Relaxed point defects in Hf2TeS3 (C2/m)

Each is one defect in a periodic cell, named by the atoms that it adds and removes. Nearby atoms may have rearranged, and its site needn't be the most stable one. Unless it was free, the lattice is the bulk crystal's, which may come from another functional.

One S vacancy (Hf20S29Te10, charge +2), relaxed in r2SCAN+rVV10:
59
Lattice="-7.1026 9.2902 -0.0398 -7.1026 -9.2902 -0.0398 -5.8039 0 11.4202" pbc="T T T"
S -9.101 -3.745 0.056
S -2.034 -1.849 0.061
S -9.155 -0.001 0.085
S -2.035 1.852 0.06
S -9.097 3.744 0.057
Hf -11.291 -3.806 1.308
Hf -11.289 3.804 1.308
Hf -4.251 -1.845 1.365
Hf -11.364 -0.002 1.365
Hf -4.253 1.839 1.367
S -6.477 -5.437 2.573
S -6.478 5.437 2.574
S -6.435 -1.843 2.675
S -6.437 1.842 2.675
S -13.503 -0.001 2.779
Te -10.138 -5.591 3.191
Te -3.054 -0.001 3.227
Te -10.137 5.594 3.193
Te -10.24 -1.866 3.279
Te -10.242 1.865 3.28
Hf -12.927 -2.122 4.027
Hf -12.927 2.122 4.026
Hf -5.723 -3.624 4.326
Hf -5.73 0 4.279
Hf -5.725 3.625 4.325
S -7.93 -3.72 5.49
S -14.916 -1.764 5.477
S -7.936 0.001 5.491
S -14.916 1.766 5.478
S -7.932 3.72 5.49
S -12.09 -3.714 5.779
S -12.088 3.712 5.779
S -4.955 -1.844 5.89
S -4.957 1.843 5.891
Hf -14.275 -3.712 7.034
Hf -14.272 3.711 7.034
Hf -7.183 -1.847 7.07
Hf -7.183 1.846 7.07
Hf -14.552 0 7.23
Te -9.853 -1.863 8.135
Te -9.856 1.863 8.136
Te -9.831 -5.576 8.164
Te -17.05 0 8.211
Te -9.834 5.576 8.16
S -13.564 -5.568 8.637
S -13.589 -1.823 8.649
S -13.587 1.824 8.648
S -13.566 5.572 8.638
S -6.465 0.001 8.673
Hf -8.616 -3.684 9.968
Hf -15.729 -1.904 10.045
Hf -8.625 0.004 10.001
Hf -15.728 1.909 10.045
Hf -8.616 3.689 9.964
S -10.848 -3.705 11.295
S -17.93 -1.877 11.3
S -10.844 -0.001 11.289
S -17.928 1.879 11.3
S -10.848 3.705 11.294

One Te vacancy (Hf20S30Te9, charge +2), loosely relaxed in r2SCAN+rVV10:
59
Lattice="-7.1026 9.2902 -0.0398 -7.1026 -9.2902 -0.0398 -5.8039 0 11.4202" pbc="T T T"
S -9.097 -3.823 0.127
S -2.055 -1.854 0.088
S -2.059 1.854 0.084
S -9.1 3.823 0.125
Hf -11.388 0.003 1.273
Hf -11.426 -3.769 1.366
Hf -4.31 -1.837 1.384
Hf -4.311 1.837 1.387
Hf -11.427 3.764 1.369
S -13.539 -0.002 2.605
S -6.481 -5.557 2.679
S -6.46 -1.858 2.702
S -6.463 1.855 2.703
S -6.479 5.556 2.678
Te -10.178 -5.588 3.176
Te -10.18 -1.844 3.152
Te -3.073 -0.004 3.223
Te -10.176 1.839 3.159
Te -10.18 5.585 3.174
Hf -12.832 -1.898 4.172
Hf -12.83 1.896 4.17
Hf -5.748 -3.693 4.331
Hf -5.746 -0.002 4.302
Hf -5.747 3.691 4.329
S -7.948 -3.734 5.513
S -15.011 -1.775 5.482
S -7.943 0 5.516
S -15.009 1.774 5.48
S -7.947 3.733 5.512
S -12.08 -3.702 5.823
S -11.927 0 5.76
S -12.08 3.698 5.822
S -4.964 -1.857 5.891
S -4.965 1.855 5.891
Hf -13.987 -0.002 6.893
Hf -14.265 -3.701 7.031
Hf -14.265 3.697 7.032
Hf -7.164 -1.858 7.082
Hf -7.164 1.855 7.084
Te -9.868 -1.868 8.138
Te -9.867 1.87 8.144
Te -9.839 -5.721 8.189
Te -9.84 5.724 8.186
S -13.625 -1.8 8.649
S -13.626 1.798 8.649
S -13.597 -5.555 8.653
S -6.47 -0.001 8.697
S -13.596 5.555 8.653
Hf -8.662 -3.632 9.991
Hf -8.636 -0.002 10.021
Hf -8.664 3.637 9.99
Hf -15.633 -2.078 10.133
Hf -15.636 2.075 10.133
S -17.908 -1.893 11.205
S -17.912 1.893 11.202
S -10.875 -3.703 11.3
S -14.994 -0.002 11.349
S -10.873 0 11.285
S -10.877 3.698 11.298

One Hf vacancy (Hf19S30Te10, charge -4), loosely relaxed in r2SCAN+rVV10:
59
Lattice="-7.1026 9.2902 -0.0398 -7.1026 -9.2902 -0.0398 -5.8039 0 11.4202" pbc="T T T"
S -9.172 -3.742 0.047
S -9.123 -0.002 0.043
S -9.174 3.743 0.045
S -2.06 -1.844 0.075
S -2.062 1.847 0.074
Hf -11.385 -3.673 1.333
Hf -11.369 0.002 1.313
Hf -11.385 3.674 1.333
Hf -4.263 -1.854 1.386
Hf -4.264 1.856 1.387
S -13.538 0.002 2.633
S -6.43 -5.552 2.681
S -6.42 -1.846 2.695
S -6.422 1.844 2.694
S -6.431 5.55 2.681
Te -10.178 -1.866 3.144
Te -10.184 1.865 3.149
Te -10.176 -5.584 3.183
Te -3.053 -0.003 3.241
Te -10.179 5.582 3.186
Hf -5.736 -3.756 4.293
Hf -5.725 -0.001 4.341
Hf -5.736 3.753 4.291
Hf -12.9 -1.779 4.376
Hf -12.902 1.779 4.378
S -15.057 -1.987 5.399
S -15.061 1.985 5.398
S -7.937 -3.694 5.49
S -7.935 0 5.472
S -7.934 3.693 5.493
S -12.062 -3.729 5.836
S -12.053 0 5.776
S -12.058 3.728 5.836
S -4.98 -1.854 5.889
S -4.98 1.852 5.889
Hf -14.286 -3.603 7.033
Hf -14.284 3.603 7.027
Hf -7.202 -1.892 7.058
Hf -7.201 1.889 7.059
Te -16.846 0.003 8.123
Te -9.848 -5.565 8.175
Te -9.857 -1.845 8.154
Te -9.859 1.847 8.156
Te -9.862 5.566 8.176
S -13.598 -5.629 8.635
S -13.599 5.628 8.635
S -13.518 -2.082 8.748
S -6.512 -0.001 8.676
S -13.525 2.081 8.745
Hf -15.637 -1.808 9.86
Hf -15.639 1.805 9.863
Hf -8.634 -3.739 10.007
Hf -8.642 0 9.971
Hf -8.633 3.743 10.005
S -10.846 -3.696 11.308
S -17.944 -1.862 11.264
S -10.867 -0.001 11.314
S -17.948 1.86 11.264
S -10.846 3.694 11.307

One interstitial S atom (Hf20S31Te10, charge -2), loosely relaxed in r2SCAN+rVV10:
61
Lattice="-7.1026 9.2902 -0.0398 -7.1026 -9.2902 -0.0398 -5.8039 0 11.4202" pbc="T T T"
S -9.165 0.007 0.03
S -9.248 3.717 0.012
S -9.219 -3.69 0.108
S -2.062 -1.86 0.074
S -2.118 1.834 0.146
Hf -11.744 -3.829 1.217
Hf -4.64 1.973 1.256
Hf -11.395 3.719 1.348
Hf -4.297 -1.821 1.412
Hf -11.399 -0.045 1.37
S -6.462 3.718 1.517
S -6.43 -5.574 2.759
S -6.357 -1.912 2.791
S -13.456 0.054 2.753
S -6.544 1.403 2.884
S -6.543 6.03 2.887
Te -10.331 -5.57 3.065
Te -10.126 -1.931 3.077
Te -3.028 0.064 3.109
Te -10.148 1.851 3.168
Te -10.137 5.581 3.173
Hf -5.965 3.717 3.971
Hf -12.77 1.883 4.319
Hf -5.664 -3.738 4.358
Hf -12.594 -1.812 4.455
Hf -5.495 -0.046 4.493
S -7.879 -3.721 5.541
S -14.917 -1.787 5.522
S -14.983 1.862 5.502
S -7.95 3.717 5.53
S -7.816 -0.07 5.562
S -12.022 -3.809 5.783
S -4.922 1.95 5.821
S -12.01 3.717 5.908
S -4.866 -1.982 6.019
S -11.968 0.125 5.98
Hf -14.183 -3.716 7.02
Hf -7.101 -1.876 7.124
Hf -14.204 0.019 7.085
Hf -7.083 1.86 7.059
Hf -14.236 3.716 7.092
Te -9.811 -5.565 8.137
Te -9.802 -1.853 8.141
Te -16.908 -0.008 8.105
Te -9.701 1.86 8.121
Te -9.698 5.58 8.123
S -13.389 -5.575 8.592
S -13.535 -1.859 8.699
S -6.432 0.001 8.738
S -13.565 1.883 8.73
S -13.568 5.549 8.73
Hf -8.683 -3.685 10.007
Hf -15.728 -1.883 9.983
Hf -8.625 0.025 10.02
Hf -15.785 1.83 9.961
Hf -8.379 3.718 10.039
S -10.665 3.718 10.799
S -18.017 -1.819 11.188
S -10.912 -0.041 11.233
S -10.884 -3.709 11.322
S -17.983 1.85 11.286

One interstitial Te atom (Hf20S30Te11, charge -2), loosely relaxed in r2SCAN+rVV10:
61
Lattice="-7.1026 9.2902 -0.0398 -7.1026 -9.2902 -0.0398 -5.8039 0 11.4202" pbc="T T T"
S -9.225 -0.052 -0.009
S -2.125 1.913 0.027
S -9.178 3.656 0.115
S -2.072 -1.799 0.159
Hf -11.696 3.792 1.225
Hf -11.564 -3.719 1.274
Te -6.865 -3.715 1.34
Hf -4.592 -1.932 1.265
Hf -11.447 0.032 1.351
Hf -4.343 1.825 1.394
S -13.474 -0.024 2.766
S -6.372 1.881 2.807
S -6.531 5.575 2.757
S -6.488 -6.043 2.935
S -6.486 -1.39 2.937
Te -10.194 -5.544 3.1
Te -10.202 -1.892 3.102
Te -3 -0.035 3.104
Te -10.114 1.89 3.06
Te -10.338 5.577 3.059
Hf -5.944 -3.715 4.052
Hf -12.808 -1.88 4.299
Hf -5.704 3.741 4.335
Hf -5.43 0.054 4.53
Hf -12.538 1.804 4.492
S -7.949 -3.715 5.548
S -15.024 -1.85 5.478
S -14.899 1.805 5.516
S -7.918 3.708 5.516
S -7.793 0.054 5.556
S -12.002 3.808 5.822
S -12.057 -3.716 5.891
S -4.898 -1.952 5.86
S -11.989 -0.169 5.993
S -4.887 2.028 6.03
Hf -14.183 3.712 7.041
Hf -14.295 -3.716 7.066
Hf -7.077 -1.853 7.081
Hf -14.233 -0.02 7.068
Hf -7.13 1.879 7.108
Te -16.966 0.06 8.048
Te -9.887 5.579 8.039
Te -9.692 -5.55 8.146
Te -9.69 -1.883 8.141
Te -9.862 1.798 8.098
S -13.363 5.574 8.598
S -13.657 -5.537 8.726
S -13.655 -1.893 8.724
S -6.436 0.018 8.739
S -13.539 1.841 8.699
Hf -15.928 -1.798 9.87
Hf -8.828 3.663 9.909
Hf -8.627 -0.026 10.017
Hf -15.731 1.881 9.975
Hf -8.316 -3.714 10.083
S -10.592 -3.714 10.826
S -18.111 -1.805 11.243
S -10.918 0.027 11.213
S -18.023 1.835 11.173
S -15.293 -3.714 11.308
S -11.012 3.658 11.282

One interstitial Hf atom (Hf21S30Te10, charge +4), loosely relaxed in r2SCAN+rVV10:
61
Lattice="-7.1026 9.2902 -0.0398 -7.1026 -9.2902 -0.0398 -5.8039 0 11.4202" pbc="T T T"
S -9.194 -3.711 0.036
S -2.035 -1.81 0.14
S -9.137 -0.049 0.099
S -2.09 1.855 0.074
S -9.157 3.717 0.061
Hf -11.481 -3.632 1.21
Hf -11.415 0.011 1.315
Hf -4.372 1.763 1.255
Hf -11.402 3.712 1.328
Hf -4.31 -1.875 1.36
S -13.593 0.015 2.634
S -6.501 1.805 2.639
S -6.502 5.628 2.639
S -6.502 -5.574 2.664
S -6.49 -1.871 2.676
Te -10.186 -5.573 2.937
Te -10.203 -1.863 3.153
Te -3.092 0.007 3.196
Te -10.226 1.845 3.199
Te -10.218 5.588 3.197
Hf -5.946 3.718 4.116
Hf -5.762 -3.734 4.249
Hf -12.84 -1.779 4.204
Hf -5.732 -0.069 4.243
Hf -12.869 1.884 4.21
S -15.001 -1.913 5.466
S -7.895 0.053 5.503
S -15.172 1.979 5.523
S -7.957 3.716 5.484
S -8.068 -3.834 5.563
Hf -10.021 -5.573 5.662
S -11.981 -3.838 5.758
S -12.152 0.054 5.816
S -4.876 1.977 5.796
S -12.09 3.716 5.837
S -5.051 -1.911 5.858
Hf -14.284 -3.742 7.074
Hf -7.213 -1.788 7.118
Hf -14.313 -0.079 7.078
Hf -7.181 1.875 7.112
Hf -14.103 3.713 7.206
Te -16.952 0.005 8.127
Te -9.826 1.845 8.12
Te -9.831 5.586 8.122
Te -9.852 -1.862 8.17
Te -9.864 -5.575 8.382
S -13.557 -1.871 8.646
S -13.546 -5.576 8.658
S -6.456 0.013 8.686
S -13.545 1.804 8.681
S -13.545 5.627 8.681
Hf -15.738 -1.869 9.962
Hf -8.637 0.02 10.003
Hf -8.646 3.723 9.991
Hf -8.573 -3.623 10.103
Hf -15.671 1.775 10.068
S -18.016 -1.809 11.179
S -10.912 -0.05 11.219
S -17.958 1.854 11.243
S -10.855 -3.71 11.286
S -10.892 3.714 11.259

One interstitial Hf atom (Hf21S30Te10, charge +2), relaxed in r2SCAN+rVV10:
61
Lattice="-7.1026 9.2902 -0.0398 -7.1026 -9.2902 -0.0398 -5.8039 0 11.4202" pbc="T T T"
S -2.046 -1.891 0.024
S -9.15 3.753 -0.019
S -9.153 0.064 0.061
S -2.043 1.8 0.102
S -9.018 -3.712 0.21
Hf -11.331 3.753 1.248
Hf -4.227 -1.899 1.289
Hf -11.406 0.105 1.289
Hf -4.294 1.758 1.333
Hf -11.399 -3.717 1.38
S -6.454 -5.531 2.658
Hf -8.257 -3.709 2.696
S -6.454 -1.899 2.657
S -13.541 -0.027 2.652
S -6.431 1.885 2.69
S -6.428 5.574 2.71
Te -10.078 5.569 3.096
Te -3.101 -0.039 3.208
Te -10.203 1.896 3.167
Te -10.193 -5.697 3.27
Te -10.2 -1.736 3.27
Hf -12.944 -1.864 4.339
Hf -5.742 0.068 4.32
Hf -12.846 1.793 4.276
Hf -5.546 -3.717 4.372
Hf -5.842 3.725 4.379
S -7.911 -3.714 5.34
S -15.07 1.842 5.424
S -15.094 -1.87 5.505
S -7.966 0.023 5.466
S -7.991 3.732 5.545
S -12.044 3.685 5.842
S -12.112 -3.715 5.865
S -4.944 -1.828 5.88
S -12.089 -0.008 5.85
S -4.984 1.869 5.891
Hf -7.18 -1.809 7.029
Hf -14.284 3.67 6.988
Hf -14.294 -3.713 7.122
Hf -14.307 0.015 7.065
Hf -7.203 1.847 7.105
Te -9.861 -5.585 8.094
Te -9.858 -1.839 8.09
Te -16.955 -0.022 8.143
Te -9.851 1.891 8.186
Te -9.826 5.573 8.274
S -13.59 5.576 8.549
S -13.569 1.887 8.616
S -13.553 -5.589 8.677
S -13.55 -1.837 8.675
S -6.462 -0.024 8.656
Hf -8.64 -3.712 9.885
Hf -15.739 1.888 9.929
Hf -15.694 -1.79 9.991
Hf -8.631 -0.021 9.972
Hf -8.591 3.657 10.036
S -10.891 -3.714 11.238
S -10.875 -0.022 11.246
S -17.987 1.883 11.203
S -17.9 -1.876 11.309
S -10.801 3.735 11.349

One interstitial Hf atom (Hf21S30Te10, charge +3, atomic moments summing to 0.6 μB), relaxed in r2SCAN+rVV10:
61
Lattice="-7.1026 9.2902 -0.0398 -7.1026 -9.2902 -0.0398 -5.8039 0 11.4202" pbc="T T T"
S -9.192 -3.71 0.022
S -2.042 -1.806 0.131
S -9.146 -0.052 0.09
S -2.089 1.853 0.061
S -9.152 3.716 0.065
Hf -11.479 -3.638 1.223
Hf -11.412 0.02 1.331
Hf -4.376 1.778 1.264
Hf -11.392 3.714 1.33
Hf -4.307 -1.88 1.372
S -13.587 0.002 2.641
S -6.49 -5.573 2.664
S -6.482 -1.861 2.682
S -6.481 1.831 2.658
S -6.48 5.601 2.658
Te -10.13 -5.574 2.902
Te -10.198 -1.867 3.146
Te -3.092 0.011 3.186
Te -10.223 1.87 3.209
Te -10.222 5.562 3.208
Hf -12.831 -1.8 4.213
Hf -12.877 1.882 4.223
Hf -5.823 3.717 4.179
Hf -5.772 -3.736 4.265
Hf -5.726 -0.055 4.253
S -8.085 -3.788 5.524
S -15 -1.908 5.458
S -7.896 0.049 5.496
S -15.186 1.932 5.482
S -7.917 3.716 5.472
Hf -10.024 -5.573 5.66
S -11.965 -3.789 5.798
S -12.152 0.05 5.823
S -4.86 1.93 5.836
S -12.131 3.715 5.848
S -5.049 -1.907 5.865
Hf -14.275 -3.74 7.057
Hf -7.22 -1.803 7.107
Hf -14.322 -0.058 7.067
Hf -7.172 1.878 7.096
Hf -14.225 3.716 7.141
Te -16.955 0.01 8.133
Te -9.824 1.871 8.113
Te -9.826 5.56 8.113
Te -9.853 -1.869 8.174
Te -9.919 -5.572 8.418
S -13.565 -1.859 8.639
S -13.559 -5.574 8.656
S -6.463 0.002 8.679
S -13.569 1.832 8.662
S -13.568 5.601 8.663
Hf -15.741 -1.877 9.949
Hf -8.637 0.022 9.989
Hf -8.655 3.719 9.992
Hf -8.571 -3.634 10.097
Hf -15.673 1.78 10.058
S -18.007 -1.806 11.191
S -10.903 -0.052 11.231
S -10.856 -3.711 11.3
S -17.96 1.854 11.258
S -10.897 3.716 11.255

S in place of one Hf atom (Hf19S31Te10, charge -2), relaxed in r2SCAN+rVV10:
60
Lattice="-7.1026 9.2902 -0.0398 -7.1026 -9.2902 -0.0398 -5.8039 0 11.4202" pbc="T T T"
S -9.114 -3.775 0.008
S -2.044 1.849 0.043
S -2.045 -1.872 0.062
S -9.171 3.728 0.06
Hf -11.41 -3.733 1.186
Hf -11.49 3.653 1.205
Hf -4.244 -1.882 1.373
Hf -4.252 1.854 1.359
S -11.101 -0.246 2.448
S -6.401 5.626 2.64
S -6.494 -5.521 2.665
S -6.407 -1.887 2.678
S -6.423 1.879 2.656
S -14.06 0.127 2.804
Te -10.152 -5.599 3.158
Te -3.106 -0.035 3.223
Te -10.256 1.959 3.249
Te -10.167 5.452 3.163
Te -9.963 -2.218 3.266
Hf -12.747 -1.637 4.036
Hf -13.047 1.802 4.188
Hf -5.739 -3.768 4.331
Hf -5.753 -0.006 4.266
Hf -5.738 3.782 4.283
S -14.97 -1.821 5.413
S -7.925 -3.721 5.512
S -7.952 -0.009 5.468
S -15.129 1.888 5.542
S -7.927 3.713 5.453
S -12.087 -3.675 5.758
S -12.081 0.067 5.792
S -4.982 1.863 5.836
S -12.118 3.71 5.837
S -4.978 -1.844 5.86
Hf -14.258 -3.637 6.978
Hf -7.171 1.873 7.04
Hf -7.168 -1.866 7.07
Hf -14.264 -0.019 7.066
Hf -14.267 3.662 7.093
Te -9.828 -1.862 8.139
Te -16.917 -0.008 8.141
Te -9.829 1.847 8.126
Te -9.802 5.568 8.114
Te -9.834 -5.569 8.158
S -13.559 -5.577 8.596
S -13.532 -1.877 8.6
S -13.549 1.854 8.645
S -6.464 0.006 8.653
S -13.572 5.591 8.66
Hf -8.602 3.72 9.93
Hf -8.635 -3.766 9.982
Hf -8.621 -0.019 9.991
Hf -15.739 -1.823 10.062
Hf -15.767 1.769 10.093
S -17.906 -1.951 11.213
S -10.854 3.646 11.233
S -10.879 -3.684 11.26
S -14.748 -0.025 11.333
S -10.825 -0.028 11.291
S -17.933 1.836 11.26

S in place of one Hf atom (Hf19S31Te10, charge -4), loosely relaxed in r2SCAN+rVV10:
60
Lattice="-7.1026 9.2902 -0.0398 -7.1026 -9.2902 -0.0398 -5.8039 0 11.4202" pbc="T T T"
S -9.147 -3.724 0.007
S -2.046 -1.841 0.049
S -9.14 -0.007 0.034
S -2.048 1.83 0.045
S -9.155 3.713 0.003
Hf -11.323 -3.679 1.325
Hf -11.34 0.006 1.332
Hf -11.332 3.673 1.325
Hf -4.249 -1.878 1.376
Hf -4.248 1.882 1.379
S -6.396 -5.564 2.664
S -6.408 -1.863 2.659
S -13.517 -0.008 2.654
S -6.409 1.849 2.66
S -6.39 5.55 2.666
Te -10.137 -1.88 3.15
Te -10.141 -5.599 3.184
Te -3.046 -0.012 3.212
Te -10.133 1.859 3.161
Te -10.146 5.576 3.177
Hf -5.72 -3.782 4.27
Hf -5.73 -0.012 4.294
Hf -5.718 3.759 4.271
Hf -12.862 -1.794 4.384
Hf -12.862 1.769 4.385
S -7.92 -3.71 5.446
S -15.011 -2.04 5.401
S -7.948 -0.008 5.424
S -15.012 2.022 5.405
S -7.918 3.695 5.447
S -12.008 -3.759 5.818
S -12.04 -0.009 5.802
S -12.008 3.742 5.818
S -4.997 -1.855 5.854
S -4.994 1.836 5.853
Hf -7.238 -1.905 7.003
Hf -7.234 1.888 7.002
Hf -14.207 -3.651 7.059
Hf -14.208 3.638 7.058
S -15.173 -0.011 7.996
Te -9.81 -5.581 8.135
Te -9.882 -1.877 8.139
Te -9.875 1.873 8.146
Te -9.813 5.568 8.126
Te -17.529 -0.003 8.374
S -13.58 -5.721 8.624
S -6.539 -0.008 8.627
S -13.578 5.707 8.623
S -13.37 -2.359 8.878
S -13.374 2.343 8.876
Hf -15.632 -1.769 9.774
Hf -15.634 1.747 9.774
Hf -8.608 -3.745 9.994
Hf -8.669 -0.01 9.951
Hf -8.608 3.736 9.996
S -10.814 -3.717 11.289
S -17.92 -1.878 11.295
S -10.844 -0.006 11.311
S -17.924 1.862 11.286
S -10.815 3.699 11.286

Hf in place of one S atom (Hf21S29Te10, charge +2, atomic moments summing to 1.2 μB), loosely relaxed in r2SCAN+rVV10:
60
Lattice="-7.1026 9.2902 -0.0398 -7.1026 -9.2902 -0.0398 -5.8039 0 11.4202" pbc="T T T"
S -12.061 1.838 -0.051
S -12.056 -1.84 -0.049
S -9.114 -3.775 0.051
S -9.073 0 0.149
S -9.11 3.778 0.055
Hf -4.335 -1.842 1.316
Hf -4.336 1.841 1.31
Hf -11.337 -3.783 1.399
Hf -11.309 0 1.436
Hf -11.336 3.773 1.399
S -6.408 -5.575 2.701
S -6.443 -1.866 2.701
S -13.497 0 2.705
S -6.44 1.863 2.701
S -6.411 5.572 2.699
Te -3.021 0.009 3.11
Te -10.134 -5.634 3.167
Te -10.133 5.617 3.163
Te -10.137 -1.859 3.378
Te -10.137 1.859 3.379
Hf -5.628 -0.001 4.244
Hf -5.704 -3.705 4.315
Hf -12.893 -1.906 4.259
Hf -12.892 1.904 4.263
Hf -5.705 3.706 4.316
S -7.886 -0.001 5.379
S -7.938 -3.738 5.469
S -15.007 -1.798 5.512
S -15.009 1.798 5.513
S -7.94 3.741 5.47
Hf -10.354 0.001 5.73
S -12.09 -3.725 5.873
S -4.957 -1.853 5.883
S -4.959 1.852 5.883
S -12.089 3.724 5.873
Hf -14.294 -3.721 7.042
Hf -7.168 -1.899 7.043
Hf -7.171 1.898 7.041
Hf -14.294 3.721 7.042
Hf -14.333 0 7.167
Te -9.966 -1.885 7.973
Te -9.969 1.888 7.972
Te -9.865 -5.641 8.189
Te -16.931 0.014 8.207
Te -9.864 5.625 8.192
S -13.621 -5.596 8.64
S -6.583 0.002 8.626
S -13.619 5.596 8.64
S -13.537 -1.857 8.666
S -13.544 1.858 8.669
Hf -8.772 0.003 9.906
Hf -8.7 -3.789 9.983
Hf -8.7 3.784 9.987
Hf -15.668 -1.85 10.063
Hf -15.671 1.857 10.07
S -10.965 -0.001 11.225
S -10.902 -3.771 11.312
S -10.906 3.771 11.309
S -7.963 -1.827 11.358
S -7.958 1.826 11.362

Hf in place of one S atom (Hf21S29Te10, charge +4), loosely relaxed in r2SCAN+rVV10:
60
Lattice="-7.1026 9.2902 -0.0398 -7.1026 -9.2902 -0.0398 -5.8039 0 11.4202" pbc="T T T"
S -2 -1.84 0.035
S -2.003 1.836 0.037
Hf -11.451 -3.857 1.194
Hf -11.456 3.859 1.192
Hf -4.222 -1.796 1.284
Hf -4.224 1.792 1.287
Hf -11.755 -0.006 1.385
S -6.444 -5.606 2.641
S -6.442 5.602 2.639
S -6.423 -1.77 2.67
S -13.739 -0.002 2.667
S -6.426 1.764 2.671
Te -10.228 -1.896 3.01
Te -10.234 1.895 3.003
Te -10.21 -5.584 3.099
Hf -8.172 0 3.126
Te -2.915 -0.006 3.125
Te -10.215 5.584 3.102
Hf -5.731 -3.772 4.256
Hf -12.986 -1.877 4.318
Hf -12.989 1.872 4.32
Hf -5.728 3.767 4.252
Hf -5.432 -0.003 4.404
S -7.948 -3.69 5.449
S -15.126 -1.86 5.436
S -15.129 1.857 5.438
S -7.945 3.691 5.449
S -7.84 -0.003 5.492
S -12.076 -3.676 5.792
S -12.143 -0.002 5.802
S -12.077 3.669 5.793
S -4.874 -1.944 5.866
S -4.878 1.938 5.864
Hf -14.284 -3.762 6.974
Hf -14.285 3.76 6.973
Hf -7.074 -1.946 7.098
Hf -14.339 -0.002 7.073
Hf -7.073 1.947 7.102
Te -9.916 -5.431 7.986
Te -9.921 5.427 7.981
Te -9.799 -1.81 8.063
Te -9.798 1.805 8.059
Te -16.973 -0.002 8.179
S -13.516 -5.536 8.619
S -13.673 -1.884 8.644
S -6.43 -0.001 8.623
S -13.674 1.882 8.643
S -13.519 5.534 8.617
Hf -15.921 -2.154 9.693
Hf -15.92 2.151 9.692
Hf -8.585 -0.003 9.935
Hf -8.636 -3.622 9.957
Hf -8.636 3.62 9.958
S -10.89 -3.627 11.174
S -17.944 -1.828 11.203
S -10.876 0 11.213
S -17.94 1.821 11.206
S -10.886 3.626 11.178
S -15.012 -3.737 11.366
S -15.014 3.734 11.367

Hf in place of one S atom (Hf21S29Te10, charge -2), loosely relaxed in r2SCAN+rVV10:
60
Lattice="-7.1026 9.2902 -0.0398 -7.1026 -9.2902 -0.0398 -5.8039 0 11.4202" pbc="T T T"
S -9.122 -3.741 0.043
S -9.128 3.741 0.039
S -2.104 -1.836 0.098
S -2.107 1.836 0.095
Hf -11.377 -3.775 1.329
Hf -7.203 -0.005 1.307
Hf -11.38 3.776 1.336
Hf -4.391 -1.796 1.365
Hf -11.374 -0.001 1.366
Hf -4.393 1.793 1.366
S -6.415 -5.605 2.691
S -6.617 -1.943 2.665
S -13.482 -0.001 2.658
S -6.62 1.935 2.664
S -6.408 5.602 2.69
Te -10.177 -5.611 3.134
Te -10.105 -1.849 3.118
Te -10.104 1.848 3.116
Te -10.174 5.62 3.137
Te -3.13 -0.002 3.174
Hf -5.782 -0.002 4.201
Hf -5.715 -3.632 4.255
Hf -12.79 -1.889 4.29
Hf -12.79 1.889 4.291
Hf -5.715 3.625 4.251
S -7.941 -3.729 5.497
S -14.99 -1.863 5.455
S -7.991 0.001 5.481
S -14.99 1.862 5.455
S -7.941 3.729 5.495
S -12.021 -3.75 5.823
S -12.035 0 5.846
S -12.02 3.745 5.828
S -4.977 -1.833 5.867
S -4.976 1.827 5.866
Hf -14.214 -3.794 7.002
Hf -14.242 0 7.042
Hf -14.214 3.793 7.003
Hf -7.17 -1.808 7.066
Hf -7.169 1.811 7.063
Te -9.868 -1.868 8.125
Te -9.865 1.863 8.127
Te -9.806 -5.577 8.162
Te -16.884 -0.004 8.163
Te -9.81 5.581 8.155
S -13.575 -5.604 8.654
S -13.548 -1.852 8.669
S -6.557 0.002 8.723
S -13.545 1.852 8.668
S -13.578 5.604 8.654
Hf -15.722 -1.957 9.909
Hf -15.72 1.951 9.908
Hf -8.671 -3.645 10.027
Hf -8.668 3.649 10.025
Hf -8.835 -0.002 10.095
S -11.107 -0.001 11.182
S -10.919 -3.732 11.259
S -17.87 -1.835 11.254
S -17.865 1.835 11.256
S -10.917 3.729 11.26

Hf in place of one Te atom (Hf21S30Te9, charge +4), loosely relaxed in r2SCAN+rVV10:
60
Lattice="-7.1026 9.2902 -0.0398 -7.1026 -9.2902 -0.0398 -5.8039 0 11.4202" pbc="T T T"
S -9.232 -0.001 -0.034
S -4.98 -0.004 -0.009
S -9.131 -3.751 0.121
S -9.132 3.741 0.12
S -2.017 -1.899 0.153
S -2.014 1.897 0.155
Hf -11.446 -0.008 1.266
Hf -11.449 -3.675 1.357
Hf -4.279 -1.977 1.382
Hf -4.279 1.971 1.381
Hf -11.449 3.679 1.358
S -13.621 -0.003 2.628
S -6.478 -5.556 2.721
S -6.419 -1.895 2.748
S -6.416 1.888 2.749
S -6.478 5.55 2.72
Te -10.146 -5.504 3.193
Te -10.23 -1.832 3.176
Te -3.015 -0.004 3.168
Te -10.237 1.828 3.166
Te -10.142 5.506 3.202
Hf -12.888 -1.82 4.236
Hf -5.822 -0.006 4.247
Hf -12.891 1.815 4.239
Hf -5.687 -3.792 4.322
Hf -5.688 3.789 4.322
S -15.159 -1.759 5.543
S -15.162 1.754 5.545
S -7.854 -3.651 5.55
S -7.891 -0.001 5.57
S -7.855 3.646 5.553
S -12.039 -0.004 5.798
S -12.117 -3.636 5.863
S -4.805 -1.767 5.941
Hf -17.065 -0.004 5.893
S -4.808 1.758 5.942
S -12.118 3.633 5.864
Hf -14.283 -3.755 7.084
Hf -14.285 3.751 7.084
Hf -7.135 -1.842 7.186
Hf -14.064 -0.002 7.159
Hf -7.135 1.837 7.188
Te -9.855 -5.635 8.187
Te -9.793 -1.854 8.206
Te -9.795 1.849 8.201
Te -9.852 5.63 8.184
S -13.559 -5.55 8.7
S -13.581 -1.89 8.713
S -13.582 1.886 8.711
S -13.562 5.547 8.699
S -6.399 -0.003 8.777
Hf -8.63 3.672 10.048
Hf -8.63 -3.681 10.051
Hf -15.692 -2.017 10.079
Hf -8.58 0.001 10.123
Hf -15.693 2.011 10.076
S -17.988 -1.877 11.188
S -17.984 1.87 11.196
S -10.884 -3.73 11.29
S -10.882 3.728 11.294
